Relaxed structures from a DFT study of cyclo[C(CHC)CH(O)CHCHCHCH] adsorbed on Ru(10-15)

They can include metastable forms and reference structures, such as a clean host or a free molecule. Learned potentials proposed many of the starting structures, and made any amorphous part.

A slab (C8H6ORu80), relaxed in rev-vdW-DF2 with the first 40 atoms held:
95
Lattice="12.5651 0 0 -1.1695 10.7792 0 0 0 22.5" pbc="T T F"
Ru 6.883 0.747 6
Ru 6.591 3.442 6
Ru 6.299 6.136 6
Ru 6.006 8.831 6
Ru 0.308 0.034 6.134
Ru 0.016 2.728 6.134
Ru -0.276 5.423 6.134
Ru -0.569 8.118 6.134
Ru 4.544 1.856 6.804
Ru 4.252 4.551 6.804
Ru 3.96 7.246 6.804
Ru 3.667 9.941 6.804
Ru 10.535 1.143 6.937
Ru 10.242 3.838 6.937
Ru 9.95 6.533 6.937
Ru 9.657 9.227 6.937
Ru 2.498 0.271 7.607
Ru 2.205 2.966 7.607
Ru 1.913 5.661 7.607
Ru 1.621 8.355 7.607
Ru 8.196 2.252 7.741
Ru 7.903 4.947 7.741
Ru 7.611 7.642 7.741
Ru 7.318 10.337 7.741
Ru 0.159 1.381 8.411
Ru -0.134 4.075 8.411
Ru -0.426 6.77 8.411
Ru -0.718 9.465 8.411
Ru 6.149 0.667 8.544
Ru 5.857 3.362 8.544
Ru 5.564 6.057 8.544
Ru 5.272 8.752 8.544
Ru 10.385 2.49 9.214
Ru 10.092 5.185 9.214
Ru 9.8 7.88 9.214
Ru 9.508 10.574 9.214
Ru 3.81 1.777 9.348
Ru 3.518 4.471 9.348
Ru 3.225 7.166 9.348
Ru 2.933 9.861 9.348
Ru 8.334 0.907 9.984
Ru 8.044 3.605 10.006
Ru 7.767 6.3 10.002
Ru 7.461 8.987 10.016
Ru 1.776 0.192 10.128
Ru 1.481 2.891 10.128
Ru 1.183 5.586 10.113
Ru 0.879 8.276 10.114
Ru 5.986 2.019 10.807
Ru 5.705 4.71 10.798
Ru 5.405 7.397 10.791
Ru 5.13 10.095 10.767
Ru 11.993 1.301 10.915
Ru 11.691 3.987 10.944
Ru 11.383 6.685 10.94
Ru 11.102 9.393 10.945
Ru 3.027 8.477 11.608
Ru 3.928 0.457 11.659
Ru 9.655 2.416 11.706
Ru 3.633 3.109 11.66
Ru 9.33 5.102 11.743
Ru 3.347 5.82 11.661
Ru 9.052 7.796 11.731
Ru 8.773 10.495 11.722
Ru 1.56 1.528 12.345
Ru 1.315 4.258 12.329
Ru 0.972 6.918 12.336
Ru 0.716 9.612 12.334
Ru 7.578 0.844 12.503
Ru 7.239 3.561 12.463
Ru 6.981 6.202 12.451
Ru 6.711 8.914 12.541
Ru 11.829 2.614 13.097
Ru 11.604 5.337 13.083
Ru 11.313 8.05 13.083
Ru 10.938 10.764 13.104
Ru 5.029 4.651 13.225
Ru 4.72 7.316 13.247
Ru 4.302 9.984 13.221
Ru 5.362 1.935 13.315
C 10.26 1.146 13.372
C 9.051 1.3 14.202
C 7.414 9.633 14.515
C 8.14 0.256 14.573
H 8.492 9.453 14.581
H 8.879 2.279 14.668
C 6.539 8.56 14.849
O 6.24 1.78 15.081
C 5.14 8.829 15.134
H 6.971 7.607 15.159
C 4.715 10.207 15.266
C 6.886 0.566 15.424
H 4.544 8.047 15.631
H 3.775 10.382 15.806
H 7.2 0.67 16.489

A slab (C8H6ORu80), relaxed in rev-vdW-DF2 with the first 40 atoms held:
95
Lattice="12.5651 0 0 -1.1695 10.7792 0 0 0 22.5" pbc="T T F"
Ru 6.883 0.747 6
Ru 6.591 3.442 6
Ru 6.299 6.136 6
Ru 6.006 8.831 6
Ru 0.308 0.034 6.134
Ru 0.016 2.728 6.134
Ru -0.276 5.423 6.134
Ru -0.569 8.118 6.134
Ru 4.544 1.856 6.804
Ru 4.252 4.551 6.804
Ru 3.96 7.246 6.804
Ru 3.667 9.941 6.804
Ru 10.535 1.143 6.937
Ru 10.242 3.838 6.937
Ru 9.95 6.533 6.937
Ru 9.657 9.227 6.937
Ru 2.498 0.271 7.607
Ru 2.205 2.966 7.607
Ru 1.913 5.661 7.607
Ru 1.621 8.355 7.607
Ru 8.196 2.252 7.741
Ru 7.903 4.947 7.741
Ru 7.611 7.642 7.741
Ru 7.318 10.337 7.741
Ru 0.159 1.381 8.411
Ru -0.134 4.075 8.411
Ru -0.426 6.77 8.411
Ru -0.718 9.465 8.411
Ru 6.149 0.667 8.544
Ru 5.857 3.362 8.544
Ru 5.564 6.057 8.544
Ru 5.272 8.752 8.544
Ru 10.385 2.49 9.214
Ru 10.092 5.185 9.214
Ru 9.8 7.88 9.214
Ru 9.508 10.574 9.214
Ru 3.81 1.777 9.348
Ru 3.518 4.471 9.348
Ru 3.225 7.166 9.348
Ru 2.933 9.861 9.348
Ru 8.334 0.901 10.022
Ru 8.058 3.598 9.999
Ru 7.758 6.297 10.015
Ru 7.463 8.991 9.998
Ru 1.761 0.2 10.105
Ru 1.474 2.885 10.13
Ru 1.184 5.583 10.118
Ru 0.879 8.276 10.132
Ru 5.99 2.027 10.811
Ru 5.724 4.702 10.792
Ru 5.412 7.399 10.801
Ru 5.11 10.093 10.819
Ru 11.964 1.312 10.922
Ru 11.667 3.988 10.923
Ru 11.378 6.67 10.919
Ru 11.088 9.395 10.911
Ru 3.931 0.424 11.638
Ru 3.604 3.122 11.643
Ru 3.04 8.499 11.578
Ru 9.618 2.405 11.744
Ru 9.34 5.094 11.749
Ru 3.348 5.823 11.652
Ru 9.036 7.797 11.768
Ru 8.723 10.492 11.757
Ru 1.528 1.563 12.34
Ru 1.278 4.217 12.318
Ru 1.004 6.899 12.373
Ru 0.662 9.648 12.402
Ru 7.533 0.813 12.488
Ru 7.318 3.546 12.461
Ru 6.944 6.214 12.488
Ru 6.753 8.866 12.461
Ru 11.86 2.664 13.07
Ru 11.563 5.281 13.103
Ru 11.169 8.007 13.111
Ru 10.87 10.774 13.083
Ru 5.022 4.596 13.207
Ru 5.263 1.978 13.269
Ru 4.719 7.34 13.268
Ru 4.384 9.98 13.303
C 4.065 0.449 13.753
C 2.765 0.071 14.225
C 1.579 7.026 14.472
O 3.523 8.515 14.537
C 1.194 9.484 14.489
H 2.097 0.869 14.611
H 2.238 6.178 14.695
C 0.178 6.817 14.77
C -0.209 9.247 14.842
C 2.153 8.366 14.912
H -0.129 5.804 15.111
C -0.679 7.923 15.133
H -0.787 10.102 15.24
H 11.015 7.761 15.772
H 2.173 8.384 16.029

A slab (C8H6ORu80), relaxed in rev-vdW-DF2 with the first 40 atoms held:
95
Lattice="12.5651 0 0 -1.1695 10.7792 0 0 0 22.5" pbc="T T F"
Ru 6.883 0.747 6
Ru 6.591 3.442 6
Ru 6.299 6.136 6
Ru 6.006 8.831 6
Ru 0.308 0.034 6.134
Ru 0.016 2.728 6.134
Ru -0.276 5.423 6.134
Ru -0.569 8.118 6.134
Ru 4.544 1.856 6.804
Ru 4.252 4.551 6.804
Ru 3.96 7.246 6.804
Ru 3.667 9.941 6.804
Ru 10.535 1.143 6.937
Ru 10.242 3.838 6.937
Ru 9.95 6.533 6.937
Ru 9.657 9.227 6.937
Ru 2.498 0.271 7.607
Ru 2.205 2.966 7.607
Ru 1.913 5.661 7.607
Ru 1.621 8.355 7.607
Ru 8.196 2.252 7.741
Ru 7.903 4.947 7.741
Ru 7.611 7.642 7.741
Ru 7.318 10.337 7.741
Ru 0.159 1.381 8.411
Ru -0.134 4.075 8.411
Ru -0.426 6.77 8.411
Ru -0.718 9.465 8.411
Ru 6.149 0.667 8.544
Ru 5.857 3.362 8.544
Ru 5.564 6.057 8.544
Ru 5.272 8.752 8.544
Ru 10.385 2.49 9.214
Ru 10.092 5.185 9.214
Ru 9.8 7.88 9.214
Ru 9.508 10.574 9.214
Ru 3.81 1.777 9.348
Ru 3.518 4.471 9.348
Ru 3.225 7.166 9.348
Ru 2.933 9.861 9.348
Ru 8.331 0.909 9.993
Ru 8.035 3.596 10.003
Ru 7.773 6.294 10.013
Ru 7.465 8.988 10.012
Ru 1.769 0.19 10.115
Ru 1.474 2.886 10.12
Ru 1.184 5.581 10.121
Ru 0.889 8.276 10.117
Ru 5.997 2.009 10.811
Ru 5.691 4.713 10.798
Ru 5.408 7.404 10.796
Ru 5.133 10.104 10.795
Ru 11.992 1.298 10.947
Ru 11.722 4.002 10.93
Ru 11.085 9.393 10.949
Ru 11.381 6.678 10.963
Ru 3.929 0.422 11.633
Ru 3.629 3.115 11.641
Ru 3.349 5.828 11.633
Ru 3.051 8.504 11.636
Ru 9.036 7.809 11.735
Ru 8.767 10.446 11.745
Ru 9.634 2.44 11.778
Ru 9.339 5.125 11.763
Ru 1.636 1.503 12.323
Ru 1.357 4.237 12.325
Ru 1.016 6.962 12.324
Ru 0.693 9.618 12.331
Ru 7.16 3.523 12.522
Ru 6.942 6.246 12.469
Ru 6.649 8.868 12.484
Ru 7.516 0.792 12.602
Ru 11.967 2.663 13.122
Ru 11.624 5.372 13.147
Ru 11.32 8.075 13.089
Ru 11.044 10.711 13.123
C 9.454 0.968 13.218
Ru 5.276 1.927 13.241
Ru 4.985 4.638 13.232
Ru 4.712 7.326 13.238
Ru 4.417 10.019 13.232
O 9.018 3.746 13.389
C 10.376 1.245 14.299
C 9.681 3.743 14.713
C 10.677 2.604 14.762
C 10.309 5.108 14.86
H 10.693 0.409 14.961
H 9.59 5.917 15.014
C 12.005 2.818 15.308
H 8.849 3.576 15.426
C 11.641 5.273 15.361
C -0.073 4.147 15.456
H 0.022 1.984 15.706
H 0.966 4.29 15.759
H -0.59 6.231 15.763

A slab (C8H6ORu80), relaxed in rev-vdW-DF2 with the first 40 atoms held:
95
Lattice="12.5651 0 0 -1.1695 10.7792 0 0 0 22.5" pbc="T T F"
Ru 6.883 0.747 6
Ru 6.591 3.442 6
Ru 6.299 6.136 6
Ru 6.006 8.831 6
Ru 0.308 0.034 6.134
Ru 0.016 2.728 6.134
Ru -0.276 5.423 6.134
Ru -0.569 8.118 6.134
Ru 4.544 1.856 6.804
Ru 4.252 4.551 6.804
Ru 3.96 7.246 6.804
Ru 3.667 9.941 6.804
Ru 10.535 1.143 6.937
Ru 10.242 3.838 6.937
Ru 9.95 6.533 6.937
Ru 9.657 9.227 6.937
Ru 2.498 0.271 7.607
Ru 2.205 2.966 7.607
Ru 1.913 5.661 7.607
Ru 1.621 8.355 7.607
Ru 8.196 2.252 7.741
Ru 7.903 4.947 7.741
Ru 7.611 7.642 7.741
Ru 7.318 10.337 7.741
Ru 0.159 1.381 8.411
Ru -0.134 4.075 8.411
Ru -0.426 6.77 8.411
Ru -0.718 9.465 8.411
Ru 6.149 0.667 8.544
Ru 5.857 3.362 8.544
Ru 5.564 6.057 8.544
Ru 5.272 8.752 8.544
Ru 10.385 2.49 9.214
Ru 10.092 5.185 9.214
Ru 9.8 7.88 9.214
Ru 9.508 10.574 9.214
Ru 3.81 1.777 9.348
Ru 3.518 4.471 9.348
Ru 3.225 7.166 9.348
Ru 2.933 9.861 9.348
Ru 8.345 0.902 10.022
Ru 8.058 3.597 10.013
Ru 7.768 6.295 10.007
Ru 7.48 8.996 10.012
Ru 1.763 0.19 10.114
Ru 1.475 2.89 10.116
Ru 1.187 5.584 10.11
Ru 0.884 8.268 10.106
Ru 5.983 2.027 10.777
Ru 5.709 4.713 10.794
Ru 5.418 7.399 10.796
Ru 5.12 10.086 10.774
Ru 11.986 1.296 10.913
Ru 11.69 3.987 10.941
Ru 11.38 6.685 10.943
Ru 11.099 9.384 10.943
Ru 3.88 0.442 11.592
Ru 3.626 3.115 11.641
Ru 3.039 8.501 11.626
Ru 9.333 5.1 11.745
Ru 3.353 5.827 11.675
Ru 9.056 7.786 11.727
Ru 9.639 2.403 11.78
Ru 8.728 10.498 11.852
Ru 1.578 1.537 12.329
Ru 1.328 4.262 12.322
Ru 0.976 6.918 12.332
Ru 0.745 9.603 12.317
Ru 7.512 0.822 12.508
Ru 7.254 3.545 12.462
Ru 6.98 6.175 12.458
Ru 6.653 8.869 12.484
Ru 11.887 2.648 13.101
Ru 11.614 5.33 13.082
Ru 11.337 8.057 13.083
Ru 11.06 10.747 13.097
Ru 5.02 4.643 13.218
Ru 4.281 10.005 13.214
Ru 5.247 1.944 13.26
Ru 4.736 7.313 13.253
C 10.446 1.198 13.394
C 9.689 0.238 14.128
C 8.278 0.367 14.521
O 6.845 8.716 14.483
C 7.653 1.64 14.686
H 8.283 2.539 14.696
H 9.046 10.212 14.674
C 6.281 1.759 15.156
C 6.488 9.906 15.172
C 4.976 10.027 15.215
C 5.518 0.542 15.294
H 4.522 0.607 15.741
H 6.007 2.638 15.745
H 4.485 9.215 15.768
H 6.905 9.803 16.201
